Relaxed structures: SrY2Te4

One point defect at a time was put into SrY2Te4: Sr vacancy; H interstitial. The perfect cell has 28 atoms. Its lattice was held, and the atoms relaxed.

A neutral Sr vacancy in SrY2Te4 (P2/m), 28-atom cell, relaxed in r2SCAN (VASP):
{"group": "C2/m", "cell": {"a": 15.157, "b": 17.858, "c": 9.25, "beta": 123.75}, "sites": [["Sr", "2b", 0, 0.5, 0], ["Sr", "4g", 0, 0.242, 0], ["Te", "4i", 0.2411, 0.5, 0.7232], ["Te", "4i", 0.2428, 0, 0.7263], ["Te", "8j", 0.0027, 0.3736, 0.2679], ["Te", "8j", 0.004, 0.1232, 0.2724], ["Te", "8j", 0.2419, 0.2498, 0.7239], ["Y", "2c", 0, 0, 0.5], ["Y", "2d", 0, 0.5, 0.5], ["Y", "4h", 0, 0.2463, 0.5], ["Y", "8j", 0.2487, 0.1236, 0.4968]]}

A neutral Sr vacancy in SrY2Te4 (P2/m), 28-atom cell, relaxed in PBEsol (GPAW):
{"group": "C2/m", "cell": {"a": 14.867, "b": 17.529, "c": 9.104, "beta": 123.48}, "sites": [["Sr", "2b", 0, 0.5, 0], ["Sr", "4g", 0, 0.2427, 0], ["Te", "4i", 0.2424, 0.5, 0.728], ["Te", "4i", 0.243, 0, 0.7295], ["Te", "8j", 0.0007, 0.3733, 0.2664], ["Te", "8j", 0.0032, 0.1221, 0.2692], ["Te", "8j", 0.2419, 0.2498, 0.7269], ["Y", "2c", 0, 0, 0.5], ["Y", "2d", 0, 0.5, 0.5], ["Y", "4h", 0, 0.2454, 0.5], ["Y", "8j", 0.2491, 0.1235, 0.4973]]}

A neutral H interstitial in SrY2Te4 (P2/m), 28-atom cell, relaxed in r2SCAN (VASP):
29
Lattice="5.1406 0 7.6906 -7.5785 8.929 0.0007 -7.5785 -8.929 0.0007" pbc="T T T"
Sr -7.419 4.465 0.036
Sr -7.559 -4.465 0.063
Sr -7.557 0.031 0.156
Sr 0.021 -0.031 0.155
Te -10.126 4.465 1.826
Te -6.193 -6.692 2.184
Te -6.193 -2.237 2.184
Te -6.306 2.274 2.239
Te -2.465 4.465 2.213
Te -6.306 6.655 2.239
Te -2.501 -0.071 2.276
Te -10.079 0.071 2.277
Y -8.755 -2.21 3.941
Y -1.176 2.21 3.94
Y -4.705 -4.465 3.994
Y -1.392 -2.49 4.001
Y -5.036 0.032 3.959
Y 2.543 -0.032 3.958
Y -8.97 2.49 4.002
Y -4.968 4.465 3.951
H -2.567 -4.465 4.599
Te -7.411 -4.465 5.602
Te 0 -0.108 5.638
Te -7.579 0.108 5.639
Te -3.732 2.239 5.721
Te -3.732 6.69 5.721
Te -7.371 4.465 5.779
Te -3.918 -6.81 5.852
Te -3.918 -2.119 5.852

A neutral H interstitial in SrY2Te4 (P2/m), 28-atom cell, relaxed in PBEsol (GPAW):
29
Lattice="5.0326 0 7.5862 -7.4334 8.7646 0.0101 -7.4334 -8.7646 0.0101" pbc="T T T"
Sr -7.28 4.382 0.044
Sr -7.414 -4.382 0.052
Sr -7.409 0.026 0.162
Sr 0.025 -0.026 0.152
Te -9.95 4.382 1.807
Te -6.061 -6.558 2.15
Te -6.061 -2.207 2.15
Te -2.466 -0.082 2.227
Te -9.899 0.082 2.237
Te -6.19 2.231 2.216
Te -2.427 4.382 2.161
Te -6.19 6.534 2.216
Y -4.631 -4.382 3.944
Y -8.594 -2.162 3.896
Y -4.942 0.024 3.91
Y 2.491 -0.024 3.899
Y -1.161 2.162 3.886
Y -4.876 4.382 3.899
Y -1.373 -2.452 3.965
Y -8.806 2.452 3.975
H -2.502 -4.382 4.575
Te -7.265 -4.382 5.55
Te 0.004 -0.115 5.583
Te -7.429 0.115 5.593
Te -3.678 2.193 5.66
Te -7.202 4.382 5.747
Te -3.678 6.572 5.66
Te -3.873 -6.685 5.796
Te -3.873 -2.079 5.796
